Relaxed crystal structures

CuC6N2H8Cl (C2/c), relaxed in r2SCAN+rVV10:
{"group": "C2/c", "cell": {"a": 18.71, "b": 6.968, "c": 12.394, "beta": 118.03}, "sites": [["N", "8f", 0.1305, 0.0889, 0.0436], ["N", "8f", 0.1385, 0.0609, 0.7577], ["H", "8f", 0.0084, 0.2374, 0.0888], ["H", "8f", -0.007, 0.3233, 0.6073], ["H", "8f", 0.0378, 0.0788, 0.3493], ["H", "8f", 0.0815, 0.3971, 0.7407], ["H", "8f", 0.0706, 0.4463, 0.593], ["H", "8f", 0.0851, 0.2985, 0.4173], ["H", "8f", 0.196, 0.3192, 0.1497], ["H", "8f", 0.2014, 0.1891, 0.3413], ["Cu", "8f", 0.1623, 0.1529, 0.9182], ["C", "8f", 0.049, 0.1788, 0.4232], ["C", "8f", 0.0589, 0.3412, 0.6482], ["C", "8f", 0.0937, 0.0778, 0.5423], ["C", "8f", 0.0985, 0.1547, 0.6504], ["C", "8f", 0.168, 0.1835, 0.1507], ["C", "8f", 0.1714, 0.1112, 0.2559], ["Cl", "8f", 0.1996, 0.4784, 0.9585]]}

NiC4N4H4 (C2/m), relaxed in r2SCAN+rVV10:
{"group": "C2/m", "cell": {"a": 22.979, "b": 13.275, "c": 3.318, "beta": 103.19}, "sites": [["Ni", "2a", 0, 0, 0], ["Ni", "4e", 0.25, 0.25, 0], ["C", "8j", 0.2197, 0.0536, -0.0192], ["C", "8j", 0.1669, 0.1073, 0.009], ["C", "8j", 0.1135, 0.0538, 0.0157], ["N", "8j", 0.0596, 0.0921, 0.0093], ["N", "8j", 0.1747, 0.2071, 0.0169], ["N", "8j", 0.2657, 0.115, -0.0214], ["H", "8j", 0.0557, 0.168, -0.0043], ["H", "8j", 0.1416, 0.2495, 0.0847], ["H", "8j", 0.3034, 0.0832, -0.0728]]}

BC2N (Pm), relaxed in r2SCAN+rVV10:
{"group": "Pm", "cell": {"a": 4.337, "b": 2.472, "c": 3.681, "beta": 117.25}, "sites": [["C", "1a", 0, 0, 0], ["C", "1b", 0.1606, 0.5, 0.0006], ["B", "1b", 0.5103, 0.5, -0.002], ["N", "1a", 0.6813, 0, -0.0008]]}

B2C13N2 (Pc), relaxed in r2SCAN+rVV10:
{"group": "Pc", "cell": {"a": 3.613, "b": 41.965, "c": 4.269, "beta": 113.06}, "sites": [["C", "2a", 0.0184, 0.0146, 0.0063], ["C", "2a", 0.0181, 0.0146, 0.3393], ["C", "2a", 0.018, 0.0439, 0.5062], ["C", "2a", 0.0179, 0.0439, 0.8392], ["C", "2a", 0.0173, 0.0731, 0.0059], ["C", "2a", 0.0171, 0.0731, 0.339], ["C", "2a", 0.0163, 0.1023, 0.5056], ["C", "2a", 0.016, 0.1023, 0.8386], ["C", "2a", 0.0147, 0.1316, 0.0051], ["C", "2a", 0.0147, 0.1316, 0.3381], ["C", "2a", 0.0129, 0.1608, 0.5043], ["C", "2a", 0.0127, 0.1608, 0.8376], ["C", "2a", 0.0106, 0.19, 0.0037], ["C", "2a", 0.0103, 0.19, 0.3366], ["C", "2a", 0.0076, 0.2192, 0.5026], ["C", "2a", 0.0075, 0.2193, 0.8356], ["C", "2a", 0.0041, 0.2485, 0.0011], ["C", "2a", 0.0039, 0.2484, 0.3346], ["C", "2a", 0, 0.2776, 0.5], ["C", "2a", -0.0004, 0.2778, 0.8324], ["C", "2a", -0.0052, 0.3072, -0.0021], ["C", "2a", -0.005, 0.3068, 0.3308], ["C", "2a", -0.0104, 0.336, 0.4935], ["C", "2a", -0.0109, 0.3364, 0.8283], ["C", "2a", -0.0164, 0.3654, -0.0017], ["C", "2a", -0.0163, 0.365, 0.3253], ["B", "2a", -0.0226, 0.3957, 0.5062], ["N", "2a", -0.0221, 0.3949, 0.8426], ["B", "2a", -0.0273, 0.425, 0.0093], ["N", "2a", -0.0291, 0.4256, 0.3422], ["B", "2a", -0.0316, 0.4554, 0.5064], ["N", "2a", -0.0321, 0.4549, 0.8406], ["B", "2a", -0.0333, 0.4849, 0.0056], ["N", "2a", -0.0343, 0.4852, 0.3398]]}

BC8N (Pc), relaxed in r2SCAN+rVV10:
{"group": "Pc", "cell": {"a": 3.614, "b": 49.33, "c": 4.267, "beta": 113.01}, "sites": [["C", "2a", 0.0191, 0.0124, 0.0068], ["C", "2a", 0.0189, 0.0124, 0.3399], ["C", "2a", 0.0189, 0.0373, 0.5067], ["C", "2a", 0.0187, 0.0373, 0.8399], ["C", "2a", 0.0184, 0.0622, 0.0066], ["C", "2a", 0.0182, 0.0622, 0.3397], ["C", "2a", 0.0177, 0.0871, 0.5064], ["C", "2a", 0.0175, 0.087, 0.8394], ["C", "2a", 0.0167, 0.1119, 0.006], ["C", "2a", 0.0166, 0.1119, 0.3391], ["C", "2a", 0.0155, 0.1368, 0.5056], ["C", "2a", 0.0153, 0.1368, 0.8387], ["C", "2a", 0.014, 0.1617, 0.0051], ["C", "2a", 0.0137, 0.1617, 0.3381], ["C", "2a", 0.012, 0.1865, 0.5045], ["C", "2a", 0.0119, 0.1865, 0.8375], ["C", "2a", 0.0098, 0.2114, 0.0036], ["C", "2a", 0.0096, 0.2114, 0.3369], ["C", "2a", 0.0071, 0.2363, 0.5029], ["C", "2a", 0.0068, 0.2363, 0.8357], ["C", "2a", 0.0037, 0.2611, 0.0016], ["C", "2a", 0.0037, 0.2612, 0.3347], ["C", "2a", 0, 0.2861, 0.5], ["C", "2a", -0.0002, 0.286, 0.8336], ["C", "2a", -0.0044, 0.3108, -0.0012], ["C", "2a", -0.0047, 0.3109, 0.3313], ["C", "2a", -0.0098, 0.336, 0.4966], ["C", "2a", -0.0096, 0.3356, 0.8296], ["C", "2a", -0.0152, 0.3605, -0.0078], ["C", "2a", -0.0157, 0.3608, 0.327], ["C", "2a", -0.0214, 0.3855, 0.4969], ["C", "2a", -0.0213, 0.3851, 0.824], ["B", "2a", -0.0278, 0.4113, 0.0048], ["N", "2a", -0.0273, 0.4106, 0.3412], ["B", "2a", -0.0326, 0.4362, 0.5078], ["N", "2a", -0.0344, 0.4367, 0.8408], ["B", "2a", -0.037, 0.4621, 0.0049], ["N", "2a", -0.0375, 0.4616, 0.3392], ["B", "2a", -0.0387, 0.4871, 0.5041], ["N", "2a", -0.0398, 0.4874, 0.8384]]}

BC8N (P3m1), relaxed in r2SCAN+rVV10:
{"group": "P3m1", "cell": {"a": 2.464, "c": 16.553}, "sites": [["B", "1a", 0, 0, 0], ["N", "1c", "2/3", "1/3", 0], ["C", "1a", 0, 0, 0.197], ["C", "1b", "1/3", "2/3", 0.197], ["C", "1a", 0, 0, 0.399], ["C", "1c", "2/3", "1/3", 0.3991], ["C", "1b", "1/3", "2/3", 0.6011], ["C", "1c", "2/3", "1/3", 0.6011], ["C", "1a", 0, 0, 0.8032], ["C", "1b", "1/3", "2/3", 0.8032]]}

BC8N (Pm), relaxed in r2SCAN+rVV10:
{"group": "Pm", "cell": {"a": 79.681, "b": 2.462, "c": 3.595, "beta": 98.22}, "sites": [["C", "1a", 0, 0, 0], ["C", "1b", 0.0081, 0.5, -0.0468], ["C", "1b", 0.0249, 0.5, -0.1416], ["C", "1a", 0.0332, 0, -0.1885], ["C", "1a", 0.0499, 0, -0.2838], ["C", "1b", 0.0582, 0.5, -0.3313], ["C", "1b", 0.0749, 0.5, -0.4274], ["C", "1a", 0.0832, 0, -0.4753], ["C", "1a", 0.0998, 0, 0.4279], ["C", "1b", 0.1081, 0.5, 0.3797], ["C", "1b", 0.1248, 0.5, 0.2825], ["C", "1a", 0.1331, 0, 0.2342], ["C", "1a", 0.1497, 0, 0.1367], ["C", "1b", 0.158, 0.5, 0.0883], ["C", "1b", 0.1746, 0.5, -0.0094], ["C", "1a", 0.1829, 0, -0.0579], ["C", "1a", 0.1995, 0, -0.1555], ["C", "1b", 0.2078, 0.5, -0.2041], ["C", "1b", 0.2244, 0.5, -0.3018], ["C", "1a", 0.2327, 0, -0.3504], ["C", "1a", 0.2494, 0, -0.4481], ["C", "1b", 0.2577, 0.5, -0.4967], ["C", "1b", 0.2743, 0.5, 0.4056], ["C", "1a", 0.2826, 0, 0.357], ["C", "1a", 0.2992, 0, 0.2593], ["C", "1b", 0.3075, 0.5, 0.2108], ["C", "1b", 0.3241, 0.5, 0.113], ["C", "1a", 0.3324, 0, 0.0645], ["C", "1a", 0.349, 0, -0.0332], ["C", "1b", 0.3573, 0.5, -0.0817], ["C", "1b", 0.3739, 0.5, -0.1794], ["C", "1a", 0.3822, 0, -0.228], ["C", "1a", 0.3989, 0, -0.3257], ["C", "1b", 0.4072, 0.5, -0.3742], ["C", "1b", 0.4238, 0.5, -0.4719], ["C", "1a", 0.4321, 0, 0.4796], ["C", "1a", 0.4487, 0, 0.3819], ["C", "1b", 0.457, 0.5, 0.3334], ["C", "1b", 0.4736, 0.5, 0.2357], ["C", "1a", 0.4819, 0, 0.1871], ["C", "1a", 0.4985, 0, 0.0894], ["C", "1b", 0.5068, 0.5, 0.0409], ["C", "1b", 0.5234, 0.5, -0.0569], ["C", "1a", 0.5317, 0, -0.1054], ["C", "1a", 0.5484, 0, -0.2031], ["C", "1b", 0.5567, 0.5, -0.2517], ["C", "1b", 0.5733, 0.5, -0.3494], ["C", "1a", 0.5816, 0, -0.3979], ["C", "1a", 0.5982, 0, -0.4955], ["C", "1b", 0.6065, 0.5, 0.4561], ["C", "1b", 0.6231, 0.5, 0.3586], ["C", "1a", 0.6314, 0, 0.3102], ["C", "1a", 0.6481, 0, 0.2129], ["C", "1b", 0.6564, 0.5, 0.1647], ["C", "1b", 0.673, 0.5, 0.0677], ["C", "1a", 0.6813, 0, 0.0196], ["C", "1a", 0.698, 0, -0.077], ["C", "1b", 0.7063, 0.5, -0.1249], ["C", "1b", 0.7229, 0.5, -0.2212], ["C", "1a", 0.7312, 0, -0.2689], ["C", "1a", 0.7479, 0, -0.3649], ["C", "1b", 0.7562, 0.5, -0.4125], ["C", "1b", 0.773, 0.5, 0.4899], ["C", "1a", 0.7813, 0, 0.4419], ["B", "1a", 0.7992, 0, 0.3247], ["N", "1b", 0.8078, 0.5, 0.2721], ["B", "1b", 0.8244, 0.5, 0.1595], ["N", "1a", 0.833, 0, 0.104], ["B", "1a", 0.8495, 0, -0.0095], ["N", "1b", 0.8581, 0.5, -0.0655], ["B", "1b", 0.8746, 0.5, -0.1792], ["N", "1a", 0.8831, 0, -0.2353], ["B", "1a", 0.8997, 0, -0.349], ["N", "1b", 0.9082, 0.5, -0.4051], ["B", "1b", 0.9248, 0.5, 0.4813], ["N", "1a", 0.9333, 0, 0.4253], ["B", "1a", 0.9499, 0, 0.3124], ["N", "1b", 0.9584, 0.5, 0.2567], ["B", "1b", 0.9751, 0.5, 0.1477], ["N", "1a", 0.9835, 0, 0.0933]]}
